Relaxed structures from a DFT study of Co on W's site beside an adatom of H in free-standing monolayer 2H-WS2

They can include metastable forms and reference structures, such as a clean host or a free molecule. Learned potentials proposed many of the starting structures, and made any amorphous part.

A slab (CoHS72W35, charge +1, net moment 3 μB), relaxed in r2SCAN+rVV10:
109
Lattice="19.0199 0 0 -9.5099 16.4717 0 0 0 19" pbc="T T F"
S 3.191 1.842 7.292
S 6.36 1.83 7.323
S 0.003 1.877 7.293
S -1.596 4.588 7.328
S 1.593 4.616 7.303
S 4.765 4.592 7.323
S 7.935 4.58 7.341
S -3.176 7.319 7.347
S -0.002 7.334 7.336
S 3.177 7.339 7.337
S -4.759 10.06 7.347
S -1.581 10.067 7.342
S -6.334 12.793 7.328
S -3.159 12.801 7.336
S -7.883 15.535 7.293
S -4.715 15.542 7.302
S -1.565 15.553 7.337
S 9.52 1.83 7.351
S 12.682 1.82 7.382
S 15.833 1.781 7.412
S 11.097 4.571 7.358
S 14.257 4.563 7.364
S 6.345 7.329 7.351
S 9.508 7.324 7.358
S 12.677 7.318 7.353
S 1.592 10.075 7.354
S 4.76 10.079 7.373
S 7.918 10.072 7.382
S 11.081 10.064 7.364
S 0.012 12.812 7.354
S 3.19 12.822 7.394
S 6.352 12.835 7.433
S 9.46 12.82 7.412
S 1.599 15.553 7.373
S 4.781 15.554 7.433
S 8.089 15.652 7.732
Co 0.434 0.25 8.719
W 1.584 2.783 8.843
W -6.307 16.451 8.842
W 9.508 0 8.918
W 4.762 2.749 8.872
W 7.926 2.748 8.902
W 11.09 2.744 8.928
W 14.256 2.748 8.949
W 17.405 2.779 8.903
W -3.17 5.491 8.913
W 0.003 5.496 8.888
W 3.174 5.5 8.888
W 6.343 5.489 8.902
W 9.51 5.49 8.916
W 12.677 5.493 8.922
W -1.588 8.239 8.905
W 1.586 8.236 8.906
W 4.755 8.233 8.918
W 7.922 8.231 8.929
W 11.097 8.23 8.922
W 14.263 8.234 8.913
W -6.339 10.98 8.913
W -3.168 10.976 8.905
W -0.002 10.98 8.914
W 3.165 10.977 8.937
W 9.508 10.971 8.95
W -4.749 13.726 8.888
W -1.584 13.726 8.905
W 1.579 13.723 8.937
W 11.11 13.683 8.902
W -3.16 16.469 8.887
W 12.666 -0.001 8.96
W 6.333 10.969 8.96
W 4.751 13.723 8.993
W 15.786 0.004 9.061
W 7.897 13.668 9.061
S 0.004 1.746 10.326
S -7.995 15.603 10.326
S 3.163 1.825 10.407
S 1.587 4.568 10.445
S -4.76 15.561 10.444
S 6.331 1.829 10.45
S 9.494 1.832 10.48
S 12.659 1.843 10.511
S 15.85 1.879 10.532
S -1.567 4.591 10.471
S 4.75 4.567 10.451
S 7.92 4.572 10.472
S 11.089 4.579 10.486
S 14.262 4.595 10.491
S -3.167 7.323 10.474
S -0.001 7.317 10.462
S 3.165 7.311 10.469
S 6.335 7.305 10.48
S 9.511 7.313 10.486
S 12.684 7.322 10.484
S 4.737 10.04 10.502
S 7.927 10.041 10.511
S -4.751 10.067 10.474
S -1.588 10.063 10.473
S 1.572 10.053 10.483
S 11.111 10.053 10.491
S -6.317 12.818 10.472
S -3.173 12.812 10.462
S -0.018 12.806 10.483
S 3.14 12.793 10.518
S 9.554 12.786 10.532
S -1.595 15.556 10.469
S 1.554 15.553 10.502
S 6.295 12.746 10.574
S 4.677 15.549 10.574
S 7.837 15.505 10.733
H 7.025 15.035 11.708

A slab (CoHS72W35, charge +1, net moment 3 μB), relaxed in r2SCAN+rVV10:
109
Lattice="19.0199 0 0 -9.5099 16.4717 0 0 0 19" pbc="T T F"
S 3.158 1.823 7.328
S 6.342 1.83 7.329
S 9.518 1.828 7.343
S 0.022 1.945 7.298
S -1.592 4.6 7.343
S 1.597 4.637 7.32
S 4.76 4.579 7.327
S 7.93 4.572 7.338
S 11.1 4.567 7.348
S -3.175 7.326 7.341
S -0.002 7.344 7.331
S 3.177 7.339 7.335
S 6.345 7.319 7.342
S 9.511 7.314 7.347
S 12.679 7.312 7.347
S -4.759 10.062 7.343
S -1.586 10.073 7.34
S 1.588 10.077 7.343
S -6.341 12.795 7.346
S -3.167 12.807 7.337
S 0.005 12.815 7.344
S -7.905 15.531 7.343
S -4.736 15.543 7.327
S -1.577 15.555 7.338
S 12.693 1.823 7.366
S 15.871 1.791 7.39
S 14.267 4.56 7.352
S 4.758 10.068 7.353
S 7.922 10.058 7.363
S 11.089 10.057 7.355
S 3.178 12.815 7.367
S 6.342 12.808 7.389
S 9.488 12.804 7.386
S 4.762 15.548 7.393
S 1.593 15.557 7.357
S 8.024 15.598 7.62
Co 0.12 0.215 8.85
W 6.343 0.002 8.894
W 9.508 0.002 8.909
W 12.672 -0.001 8.937
W 4.75 2.745 8.886
W 7.924 2.741 8.9
W 11.096 2.741 8.916
W 14.276 2.742 8.931
W -1.559 2.782 8.918
W 1.575 2.812 8.872
W -3.177 5.5 8.908
W 0.005 5.522 8.896
W 3.183 5.508 8.894
W 6.34 5.485 8.899
W 9.512 5.483 8.908
W 12.683 5.484 8.912
W -1.586 8.244 8.902
W 1.585 8.245 8.901
W 4.758 8.233 8.908
W 7.925 8.222 8.915
W 11.096 8.224 8.913
W 14.263 8.235 8.908
W -3.172 10.981 8.904
W -0.002 10.985 8.906
W 3.168 10.977 8.919
W 6.332 10.961 8.934
W 9.511 10.961 8.933
W 12.681 10.97 8.913
W -4.75 13.721 8.9
W -1.585 13.726 8.903
W 1.58 13.725 8.92
W 11.1 13.697 8.917
W -6.327 16.437 8.884
W 7.903 13.638 9.004
W 4.749 13.715 8.953
W 6.294 16.452 8.989
S 3.148 1.824 10.429
S 0.02 1.904 10.44
S -7.931 15.568 10.419
S 6.33 1.831 10.457
S 9.502 1.83 10.473
S 12.676 1.838 10.491
S 15.873 1.843 10.5
S -1.58 4.615 10.467
S 1.596 4.615 10.457
S 4.754 4.568 10.458
S 7.922 4.568 10.465
S 11.094 4.573 10.475
S 14.268 4.581 10.481
S -3.17 7.33 10.47
S 0 7.338 10.467
S 3.171 7.326 10.465
S 6.338 7.305 10.472
S 9.512 7.306 10.476
S 12.683 7.314 10.475
S 4.742 10.044 10.485
S 7.923 10.036 10.492
S 11.105 10.044 10.484
S -4.751 10.063 10.473
S -1.588 10.07 10.468
S 1.577 10.065 10.473
S 6.297 12.749 10.535
S -6.325 12.804 10.475
S -3.169 12.81 10.467
S -0.01 12.81 10.474
S 3.147 12.797 10.493
S 9.54 12.771 10.514
S 4.703 15.541 10.527
S -4.746 15.554 10.458
S -1.592 15.557 10.465
S 1.564 15.555 10.485
S 7.867 15.49 10.605
H 7.167 15.107 11.702

A slab (CoHS72W35, charge +2), relaxed in HSE06:
109
Lattice="18.9535 0 0 -9.4768 16.4142 0 0 0 19" pbc="T T F"
S 0.024 1.847 7.291
S 3.191 1.842 7.283
S 6.34 1.831 7.313
S 9.491 1.826 7.338
S 14.215 4.537 7.347
S -1.582 4.556 7.325
S 1.593 4.591 7.296
S 4.756 4.575 7.313
S 7.911 4.567 7.33
S 11.063 4.556 7.344
S -3.164 7.288 7.331
S 0 7.304 7.318
S 3.168 7.307 7.326
S 6.328 7.306 7.338
S 9.478 7.302 7.344
S 12.631 7.292 7.338
S -4.747 10.029 7.331
S -1.579 10.031 7.327
S 1.585 10.036 7.339
S 11.037 10.042 7.347
S -6.322 12.766 7.325
S -3.151 12.762 7.319
S 0.008 12.768 7.339
S -7.864 15.511 7.291
S -4.704 15.498 7.296
S -1.564 15.504 7.326
S 15.804 1.747 7.411
S 12.649 1.815 7.372
S 4.743 10.039 7.36
S 7.897 10.046 7.372
S 3.168 12.772 7.381
S 6.313 12.781 7.426
S 9.415 12.813 7.412
S 1.589 15.502 7.36
S 4.749 15.49 7.426
S 8.006 15.565 7.71
Co 0.306 0.176 8.696
W 3.187 0.003 8.835
W 1.596 2.758 8.835
W 6.326 0.007 8.874
W 9.473 0.005 8.901
W 12.618 0 8.946
W -1.55 2.746 8.892
W 4.752 2.743 8.863
W 7.904 2.74 8.887
W 11.057 2.737 8.911
W 14.226 2.733 8.933
W 0.009 5.476 8.871
W 3.17 5.475 8.873
W 6.326 5.474 8.887
W 9.482 5.474 8.899
W 12.64 5.47 8.902
W 15.792 5.462 8.892
W -1.58 8.204 8.884
W 1.579 8.204 8.887
W 4.741 8.201 8.901
W 7.899 8.206 8.911
W 11.058 8.211 8.903
W 14.213 8.206 8.891
W -3.161 10.943 8.884
W -0.004 10.94 8.894
W 3.151 10.933 8.92
W 6.31 10.927 8.946
W 12.627 10.945 8.893
W 9.48 10.953 8.934
W -7.873 13.699 8.893
W -4.73 13.684 8.872
W -1.582 13.679 8.887
W 1.568 13.676 8.92
W 4.719 13.667 8.98
W 7.834 13.627 9.057
W 6.242 16.386 9.057
S 0.019 1.742 10.322
S -7.958 15.559 10.322
S 3.162 1.825 10.404
S 6.317 1.828 10.436
S -1.558 4.569 10.441
S 1.588 4.553 10.424
S 4.742 4.556 10.435
S -3.156 7.294 10.447
S 0 7.29 10.441
S 3.155 7.283 10.447
S -4.738 10.034 10.447
S -1.587 10.026 10.446
S -6.299 12.78 10.441
S -3.163 12.768 10.441
S -4.739 15.512 10.425
S -1.592 15.504 10.447
S 9.467 1.829 10.461
S 12.624 1.842 10.489
S 15.814 1.848 10.512
S 7.899 4.56 10.451
S 11.057 4.566 10.464
S 14.221 4.573 10.471
S 6.318 7.283 10.461
S 9.483 7.292 10.464
S 12.641 7.298 10.458
S 1.562 10.014 10.46
S 4.718 9.998 10.482
S 7.907 10.011 10.489
S 11.071 10.028 10.471
S 3.114 12.74 10.5
S -0.023 12.759 10.46
S 9.507 12.772 10.512
S 1.541 15.5 10.482
S 6.25 12.686 10.559
S 4.636 15.483 10.559
S 7.748 15.417 10.76
H 6.92 14.945 11.717

A slab (CoHS72W35, charge +2), relaxed in HSE06:
109
Lattice="18.9535 0 0 -9.4768 16.4142 0 0 0 19" pbc="T T F"
S 9.458 1.828 7.74
S 12.61 1.833 7.714
S 15.76 1.843 7.684
S -0.026 1.852 7.696
S -1.595 4.593 7.698
S 1.583 4.557 7.73
S 7.887 4.557 7.749
S 11.039 4.57 7.732
S 14.194 4.577 7.714
S -3.169 7.309 7.727
S 0 7.304 7.722
S 3.165 7.288 7.736
S 6.322 7.293 7.745
S 9.474 7.305 7.75
S 12.622 7.309 7.74
S -1.585 10.037 7.742
S 1.58 10.031 7.731
S 4.748 10.029 7.736
S -0.008 12.768 7.743
S 3.152 12.762 7.722
S 6.322 12.765 7.731
S 1.563 15.504 7.727
S 4.702 15.499 7.699
S 7.861 15.51 7.699
S 3.144 1.737 7.828
S 6.299 1.816 7.78
S 4.736 4.533 7.756
S -4.743 10.042 7.765
S 7.919 10.046 7.757
S 11.054 10.051 7.781
S -6.314 12.788 7.846
S -3.17 12.773 7.791
S 9.544 12.823 7.83
S -4.754 15.487 7.845
S -1.591 15.501 7.764
S -8.011 15.568 8.157
Co 18.626 0.19 9.107
W 15.762 0.007 9.239
W 17.351 2.762 9.237
W 9.48 0.006 9.303
W 12.625 0.008 9.275
W 4.724 2.729 9.345
W 7.894 2.738 9.317
W 11.047 2.742 9.289
W 14.198 2.746 9.264
W 1.55 2.751 9.298
W -0.01 5.476 9.275
W 3.16 5.462 9.299
W 6.311 5.47 9.31
W 9.469 5.476 9.303
W 12.625 5.477 9.289
W 15.782 5.477 9.274
W -1.579 8.204 9.289
W 1.58 8.205 9.288
W 4.74 8.206 9.298
W 7.895 8.213 9.31
W 11.053 8.209 9.317
W 14.212 8.202 9.303
W -3.149 10.932 9.326
W 0.005 10.94 9.298
W 3.161 10.943 9.288
W 6.326 10.946 9.3
W 9.475 10.959 9.346
W -1.566 13.675 9.326
W 1.582 13.68 9.29
W 4.73 13.685 9.276
W 7.869 13.695 9.3
W 6.338 0.001 9.353
W -6.309 10.925 9.354
W -4.715 13.665 9.399
W -7.83 13.623 9.489
W -6.235 16.383 9.489
S -0.024 1.758 10.73
S 7.943 15.554 10.733
S 12.634 1.83 10.837
S 15.785 1.83 10.806
S -1.592 4.557 10.827
S 1.556 4.573 10.848
S 14.209 4.558 10.836
S -3.156 7.283 10.849
S -0.001 7.29 10.844
S 3.162 12.77 10.845
S 6.293 12.779 10.849
S 1.591 15.505 10.849
S 4.735 15.515 10.828
S 3.13 1.846 10.932
S 6.33 1.842 10.897
S 9.486 1.83 10.864
S 4.731 4.573 10.879
S 7.896 4.567 10.869
S 11.053 4.561 10.854
S 3.155 7.295 10.853
S 6.312 7.298 10.866
S 9.47 7.292 10.87
S 12.635 7.284 10.864
S -4.715 9.994 10.887
S -1.56 10.012 10.865
S 1.588 10.026 10.85
S 4.736 10.034 10.853
S 7.882 10.03 10.88
S 11.047 10.011 10.898
S -3.106 12.736 10.91
S 0.025 12.759 10.865
S 9.443 12.779 10.933
S -1.536 15.501 10.887
S -6.237 12.667 10.98
S -4.61 15.481 10.98
S -7.514 15.282 11.316
H -8.674 15.958 11.269

A slab (CoHS72W35, charge +1, net moment 1 μB), relaxed in HSE06:
109
Lattice="18.9535 0 0 -9.4768 16.4142 0 0 0 19" pbc="T T F"
S 12.616 1.826 7.74
S 15.768 1.839 7.711
S -0.032 1.931 7.687
S -1.602 4.629 7.709
S 14.194 4.577 7.733
S -3.17 7.323 7.745
S 0.001 7.324 7.74
S 4.734 15.501 7.733
S 3.127 1.732 7.841
S 6.289 1.808 7.803
S 9.456 1.821 7.766
S 4.728 4.528 7.778
S 7.881 4.547 7.773
S 1.583 4.579 7.751
S 11.037 4.56 7.755
S 3.165 7.297 7.759
S 6.316 7.284 7.77
S 9.47 7.292 7.773
S 12.623 7.302 7.762
S -4.742 10.042 7.784
S -1.583 10.049 7.765
S 1.585 10.042 7.757
S 4.75 10.031 7.764
S 7.912 10.028 7.786
S 11.06 10.031 7.801
S -3.174 12.776 7.814
S -0.004 12.774 7.769
S 3.166 12.77 7.756
S 6.337 12.764 7.759
S -1.595 15.5 7.79
S 1.573 15.504 7.757
S 7.928 15.522 7.763
S -6.325 12.779 7.863
S 9.534 12.771 7.851
S -4.773 15.483 7.868
S -8.065 15.567 8.199
Co 18.642 0.329 9.14
W 9.481 0.002 9.328
W 12.641 0.005 9.303
W 15.792 0.007 9.271
W 7.886 2.729 9.339
W 11.047 2.735 9.312
W 14.203 2.748 9.285
W -1.603 2.805 9.251
W 1.534 2.763 9.309
W -0.015 5.5 9.292
W 3.157 5.472 9.32
W 6.304 5.46 9.332
W 9.466 5.464 9.325
W 12.625 5.47 9.308
W 15.777 5.493 9.291
W -1.58 8.216 9.309
W 1.581 8.216 9.311
W 4.739 8.206 9.323
W 7.891 8.196 9.334
W 11.052 8.194 9.338
W 14.212 8.204 9.322
W -3.152 10.936 9.347
W 0.008 10.948 9.322
W 3.167 10.947 9.316
W 6.323 10.943 9.33
W 7.903 13.643 9.336
W -1.568 13.676 9.349
W 1.588 13.683 9.318
W 4.751 13.69 9.309
W 4.71 2.722 9.363
W 9.48 10.922 9.372
W 12.648 10.915 9.374
W -4.726 13.66 9.417
W -3.151 16.409 9.375
W 11.098 13.586 9.512
W -6.277 16.372 9.494
S 8.015 15.564 10.744
S -0.049 1.835 10.762
S 15.797 1.839 10.824
S -1.598 4.59 10.847
S 3.106 1.838 10.938
S 6.315 1.835 10.916
S 9.483 1.825 10.886
S 12.642 1.829 10.858
S 1.551 4.586 10.861
S 4.721 4.564 10.898
S 7.89 4.557 10.89
S 11.054 4.553 10.874
S 14.211 4.56 10.855
S -3.157 7.294 10.868
S -0.002 7.305 10.865
S 3.152 7.3 10.876
S 6.306 7.287 10.888
S 9.468 7.278 10.892
S 12.638 7.277 10.882
S -4.714 9.993 10.908
S -1.561 10.021 10.886
S 1.589 10.034 10.875
S 4.737 10.032 10.882
S 7.878 10.008 10.904
S 11.058 9.989 10.922
S -3.114 12.739 10.929
S 0.026 12.764 10.889
S 3.173 12.776 10.87
S 6.307 12.777 10.888
S -1.545 15.5 10.909
S 1.599 15.508 10.874
S 4.764 15.52 10.856
S -6.243 12.658 11.004
S 9.433 12.72 10.964
S -4.643 15.481 10.99
H -8.734 15.938 11.208
S -7.57 15.269 11.313

A slab (CoHS72W35, charge +1, net moment 3 μB), relaxed in HSE06:
109
Lattice="18.9535 0 0 -9.4768 16.4142 0 0 0 19" pbc="T T F"
S 3.18 1.836 7.302
S 6.339 1.827 7.332
S 0.005 1.89 7.301
S -1.594 4.587 7.328
S 1.591 4.612 7.309
S 4.751 4.576 7.332
S 0 7.313 7.342
S 3.167 7.316 7.346
S -1.574 10.034 7.35
S -6.301 12.74 7.328
S -3.143 12.757 7.343
S -7.837 15.473 7.301
S -4.686 15.486 7.309
S -1.557 15.499 7.346
S 9.487 1.824 7.358
S 12.635 1.815 7.388
S 15.775 1.78 7.418
S 7.906 4.564 7.35
S 11.057 4.557 7.364
S 14.206 4.551 7.368
S -3.165 7.299 7.352
S 6.323 7.304 7.358
S 9.475 7.297 7.365
S 12.632 7.293 7.359
S -4.738 10.024 7.352
S 1.587 10.042 7.361
S 4.743 10.042 7.38
S 7.89 10.034 7.387
S 11.045 10.027 7.368
S 0.014 12.768 7.361
S 3.176 12.776 7.401
S 6.322 12.783 7.435
S 9.43 12.77 7.418
S 1.591 15.5 7.38
S 4.755 15.498 7.435
S 8.027 15.577 7.716
Co 0.438 0.253 8.727
W 1.586 2.792 8.847
W -6.265 16.392 8.847
W 6.332 0 8.892
W 9.475 0.002 8.921
W 4.747 2.74 8.877
W 7.9 2.738 8.906
W 11.05 2.737 8.93
W 14.203 2.743 8.949
W -1.611 2.791 8.898
W -3.161 5.478 8.914
W 0.002 5.481 8.89
W 3.166 5.483 8.892
W 6.321 5.472 8.906
W 9.477 5.471 8.919
W 12.633 5.475 8.923
W -4.739 8.206 8.915
W -1.581 8.211 8.907
W 1.581 8.211 8.909
W 4.74 8.204 8.921
W 7.896 8.201 8.93
W 11.058 8.202 8.923
W -6.313 10.937 8.914
W -3.156 10.939 8.907
W 0 10.942 8.917
W 3.155 10.938 8.94
W 9.477 10.928 8.949
W -7.865 13.623 8.898
W -4.728 13.675 8.89
W -1.575 13.678 8.909
W 1.573 13.677 8.94
W 12.619 0 8.962
W 6.31 10.928 8.961
W 4.732 13.674 8.993
W 15.717 0.001 9.057
W 7.86 13.61 9.056
S 0.005 1.758 10.321
S -7.952 15.541 10.321
S 3.151 1.819 10.406
S 1.583 4.565 10.445
S -4.731 15.503 10.445
S 6.311 1.825 10.451
S 9.463 1.827 10.479
S 12.614 1.839 10.507
S 15.794 1.878 10.52
S -1.565 4.584 10.471
S 4.737 4.552 10.451
S 7.893 4.557 10.47
S 11.051 4.565 10.483
S 14.212 4.582 10.487
S -3.156 7.301 10.472
S 0 7.295 10.46
S 3.155 7.289 10.468
S 6.314 7.281 10.479
S 9.479 7.287 10.483
S 12.639 7.297 10.481
S -4.732 10.03 10.472
S -1.582 10.029 10.471
S 1.567 10.02 10.482
S 4.721 10.004 10.5
S 7.9 10.004 10.507
S 11.074 10.016 10.488
S 3.128 12.748 10.515
S 9.523 12.738 10.52
S -6.29 12.766 10.471
S -3.159 12.767 10.46
S -0.015 12.761 10.482
S -1.587 15.502 10.468
S 1.548 15.501 10.5
S 6.269 12.698 10.571
S 4.655 15.494 10.571
S 7.8 15.445 10.708
H 7.006 14.986 11.699

A slab (CoHS72W35, charge +1, net moment 3 μB), relaxed in HSE06:
109
Lattice="18.9535 0 0 -9.4768 16.4142 0 0 0 19" pbc="T T F"
S 0.015 1.991 7.29
S 1.596 4.638 7.341
S 3.151 1.816 7.351
S 6.323 1.824 7.357
S 9.485 1.822 7.373
S 12.647 1.817 7.396
S 15.81 1.779 7.419
S 14.215 4.548 7.38
S -1.592 4.604 7.365
S 4.746 4.566 7.355
S 7.904 4.557 7.369
S 11.06 4.552 7.379
S -3.165 7.307 7.371
S -0.001 7.328 7.359
S 3.168 7.32 7.364
S 6.324 7.295 7.375
S 9.478 7.289 7.381
S 12.635 7.288 7.378
S -4.739 10.026 7.375
S -1.578 10.041 7.37
S 1.584 10.046 7.375
S 4.742 10.034 7.387
S 7.895 10.023 7.4
S 11.05 10.02 7.389
S -6.31 12.741 7.374
S -3.151 12.761 7.368
S 0.007 12.771 7.376
S 3.167 12.77 7.402
S 6.317 12.758 7.427
S 9.453 12.758 7.432
S -7.861 15.458 7.362
S -4.71 15.485 7.353
S -1.569 15.5 7.368
S 1.587 15.502 7.388
S 4.741 15.49 7.426
S 7.978 15.525 7.647
Co 0.146 0.24 8.817
W 6.323 0.001 8.918
W 9.475 0.002 8.936
W 4.734 2.736 8.907
W 7.897 2.732 8.925
W 11.057 2.732 8.942
W -1.553 2.788 8.924
W 1.57 2.817 8.884
W -3.168 5.488 8.931
W 0.005 5.512 8.915
W 3.174 5.494 8.916
W 6.319 5.466 8.925
W 9.479 5.464 8.935
W 12.639 5.465 8.938
W -4.739 8.207 8.935
W -1.58 8.22 8.928
W 1.581 8.22 8.927
W 4.742 8.205 8.936
W 7.898 8.192 8.945
W 11.058 8.194 8.942
W -3.158 10.942 8.931
W 0 10.948 8.934
W 3.157 10.939 8.948
W 12.641 10.927 8.941
W -7.874 13.638 8.947
W -4.729 13.67 8.926
W -1.577 13.678 8.93
W 1.574 13.678 8.948
W -6.297 16.376 8.901
W 12.626 -0.001 8.964
W 14.226 2.736 8.953
W 6.308 10.919 8.967
W 9.479 10.918 8.966
W 7.863 13.582 9.044
W 4.73 13.667 8.985
W 6.263 16.389 9.019
S 3.132 1.816 10.438
S 0.02 1.911 10.439
S -7.894 15.494 10.439
S 6.306 1.825 10.475
S 9.468 1.825 10.494
S 12.633 1.834 10.511
S 15.822 1.841 10.511
S -1.575 4.605 10.481
S 1.592 4.606 10.471
S 4.736 4.551 10.476
S 7.894 4.551 10.487
S 11.056 4.556 10.497
S 14.22 4.566 10.501
S -3.157 7.307 10.492
S 0.001 7.315 10.487
S 3.16 7.301 10.487
S 6.315 7.278 10.495
S 9.479 7.278 10.5
S 12.641 7.287 10.498
S -4.73 10.025 10.496
S -1.58 10.036 10.491
S 1.571 10.03 10.497
S 4.723 10.006 10.512
S 7.896 9.997 10.519
S 11.071 10.006 10.51
S -6.291 12.75 10.5
S 9.511 12.724 10.539
S -3.154 12.765 10.489
S -0.01 12.766 10.498
S 3.133 12.752 10.519
S -4.728 15.499 10.476
S -1.585 15.504 10.487
S 1.557 15.502 10.508
S 6.265 12.695 10.568
S 4.677 15.488 10.553
S 7.818 15.423 10.656
H 7.075 15.022 11.71

A slab (CoHS72W35, net moment 2 μB), relaxed in HSE06:
109
Lattice="18.9535 0 0 -9.4768 16.4142 0 0 0 19" pbc="T T F"
S 3.177 1.834 7.306
S 6.335 1.825 7.337
S 0.002 1.879 7.306
S -1.59 4.577 7.343
S 1.588 4.602 7.315
S 4.748 4.573 7.337
S 0.001 7.311 7.348
S -6.308 12.747 7.343
S -3.144 12.758 7.348
S -7.848 15.476 7.306
S -4.697 15.487 7.315
S 9.488 1.823 7.364
S 12.64 1.813 7.396
S 15.783 1.774 7.426
S 14.211 4.547 7.376
S 7.905 4.564 7.356
S 11.059 4.556 7.371
S -3.163 7.297 7.358
S 3.166 7.313 7.352
S 6.323 7.305 7.365
S 9.475 7.299 7.371
S 12.633 7.293 7.367
S -4.739 10.026 7.359
S -1.574 10.033 7.356
S 1.588 10.042 7.367
S 4.744 10.044 7.385
S 7.89 10.04 7.396
S 11.044 10.033 7.376
S 0.015 12.768 7.367
S 3.178 12.777 7.407
S 6.33 12.792 7.445
S 9.428 12.781 7.426
S -1.56 15.499 7.352
S 1.594 15.5 7.385
S 4.767 15.499 7.445
S 8.079 15.607 7.76
Co 0.423 0.244 8.711
W 1.582 2.773 8.85
W -6.284 16.397 8.85
W 6.327 -0.001 8.896
W 9.476 0 8.925
W 4.744 2.738 8.881
W 7.898 2.736 8.91
W 11.052 2.736 8.935
W -1.599 2.771 8.908
W -3.159 5.477 8.92
W 0.006 5.481 8.895
W 3.162 5.479 8.896
W 6.319 5.472 8.91
W 9.477 5.471 8.923
W 12.635 5.473 8.929
W -4.738 8.207 8.92
W -1.579 8.21 8.912
W 1.581 8.211 8.913
W 4.738 8.205 8.925
W 7.896 8.203 8.936
W 11.057 8.205 8.929
W -6.312 10.939 8.92
W -3.156 10.941 8.912
W 0 10.943 8.922
W 3.156 10.939 8.945
W -7.876 13.643 8.908
W -4.726 13.678 8.895
W -1.575 13.677 8.913
W 1.575 13.677 8.945
W 14.209 2.739 8.956
W 6.309 10.933 8.968
W 9.477 10.935 8.956
W 4.733 13.675 9
W 3.146 16.411 8.968
W 15.732 0.003 9.069
W 7.868 13.622 9.069
S 0.003 1.748 10.327
S -7.961 15.543 10.327
S 3.148 1.817 10.412
S 1.582 4.554 10.447
S -4.742 15.507 10.447
S 6.307 1.824 10.453
S 9.463 1.826 10.482
S 12.617 1.837 10.511
S 15.801 1.877 10.53
S 4.733 4.55 10.453
S -1.562 4.578 10.47
S 7.891 4.556 10.472
S 11.052 4.564 10.487
S 14.215 4.579 10.492
S -3.154 7.3 10.477
S 0.002 7.294 10.465
S 3.154 7.286 10.471
S 6.313 7.281 10.482
S 9.479 7.288 10.487
S 12.64 7.297 10.484
S -4.731 10.032 10.477
S -1.582 10.029 10.474
S 1.568 10.02 10.486
S 4.721 10.005 10.505
S 7.899 10.008 10.512
S 11.074 10.021 10.493
S 3.128 12.749 10.52
S 9.526 12.745 10.53
S -6.292 12.772 10.47
S -3.159 12.768 10.465
S -0.015 12.761 10.486
S -1.59 15.502 10.471
S 1.549 15.5 10.504
S 6.271 12.703 10.577
S 4.66 15.493 10.577
S 7.809 15.451 10.732
H 6.988 14.978 11.694

A slab (CoHS72W35), relaxed in HSE06:
109
Lattice="18.9535 0 0 -9.4768 16.4142 0 0 0 19" pbc="T T F"
S 3.17 1.832 7.341
S -7.747 15.45 7.288
S -4.648 15.477 7.327
S -0.018 1.74 7.409
S 6.337 1.831 7.357
S 9.481 1.831 7.387
S 12.614 1.825 7.422
S 15.728 1.809 7.444
S -1.598 4.524 7.39
S 1.567 4.547 7.364
S 4.739 4.571 7.369
S 7.897 4.577 7.381
S 11.046 4.573 7.395
S 14.195 4.563 7.41
S -3.162 7.281 7.389
S -0.001 7.276 7.388
S 3.159 7.293 7.388
S 6.318 7.317 7.392
S 9.468 7.319 7.396
S 12.624 7.308 7.393
S -4.731 10.02 7.382
S -1.565 10.014 7.383
S 1.592 10.027 7.396
S 4.746 10.049 7.416
S 7.895 10.07 7.421
S 11.037 10.058 7.397
S -6.286 12.744 7.369
S -3.122 12.744 7.362
S 0.025 12.757 7.39
S 3.178 12.779 7.431
S 9.426 12.842 7.445
S -1.542 15.495 7.369
S 1.592 15.501 7.405
S 6.326 12.817 7.476
S 4.754 15.523 7.472
S 8.058 15.657 7.797
Co 0.492 0.06 8.765
W 6.352 0 8.914
W 9.479 0.002 8.946
W 1.56 2.717 8.903
W 4.747 2.733 8.909
W 7.893 2.745 8.932
W -0.003 5.442 8.938
W 3.15 5.454 8.931
W 6.313 5.481 8.937
W 9.467 5.488 8.948
W -4.737 8.206 8.946
W -1.58 8.193 8.944
W 1.578 8.195 8.946
W -6.308 10.939 8.94
W -3.145 10.933 8.935
W 0.006 10.931 8.948
W -7.838 13.701 8.921
W -4.692 13.669 8.911
W -1.563 13.67 8.933
W -6.231 16.379 8.87
W 12.605 0.004 8.992
W 17.283 2.713 8.966
W 11.035 2.752 8.961
W 14.172 2.755 8.99
W 12.617 5.491 8.956
W 15.793 5.468 8.956
W 4.735 8.206 8.955
W 7.893 8.226 8.96
W 11.049 8.23 8.952
W 3.155 10.941 8.972
W 6.315 10.953 8.993
W 9.481 10.98 8.975
W 1.576 13.678 8.968
W 4.724 13.691 9.024
W 15.703 0.071 9.1
W 7.858 13.704 9.077
S -0.023 1.611 10.338
S 3.16 1.799 10.443
S -7.831 15.524 10.387
S 6.314 1.823 10.477
S 9.453 1.832 10.505
S 12.584 1.845 10.541
S -1.576 4.541 10.513
S 1.569 4.51 10.486
S 4.732 4.545 10.482
S 7.885 4.566 10.496
S 11.036 4.581 10.514
S 14.192 4.598 10.523
S -3.158 7.292 10.508
S -0.001 7.27 10.496
S 3.151 7.271 10.5
S 6.313 7.294 10.509
S 9.473 7.31 10.51
S 12.628 7.316 10.509
S -4.726 10.032 10.498
S -1.576 10.017 10.5
S 1.571 10.011 10.514
S 4.727 10.015 10.529
S 7.909 10.041 10.532
S 11.066 10.051 10.514
S -6.273 12.773 10.477
S -3.14 12.758 10.488
S -0.008 12.754 10.508
S 3.129 12.754 10.546
S 9.52 12.816 10.537
S -4.689 15.493 10.469
S -1.575 15.497 10.491
S 1.543 15.501 10.53
S 15.733 1.909 10.591
S 6.279 12.738 10.587
S 4.644 15.513 10.602
S 7.769 15.508 10.764
H 6.952 15.005 11.712
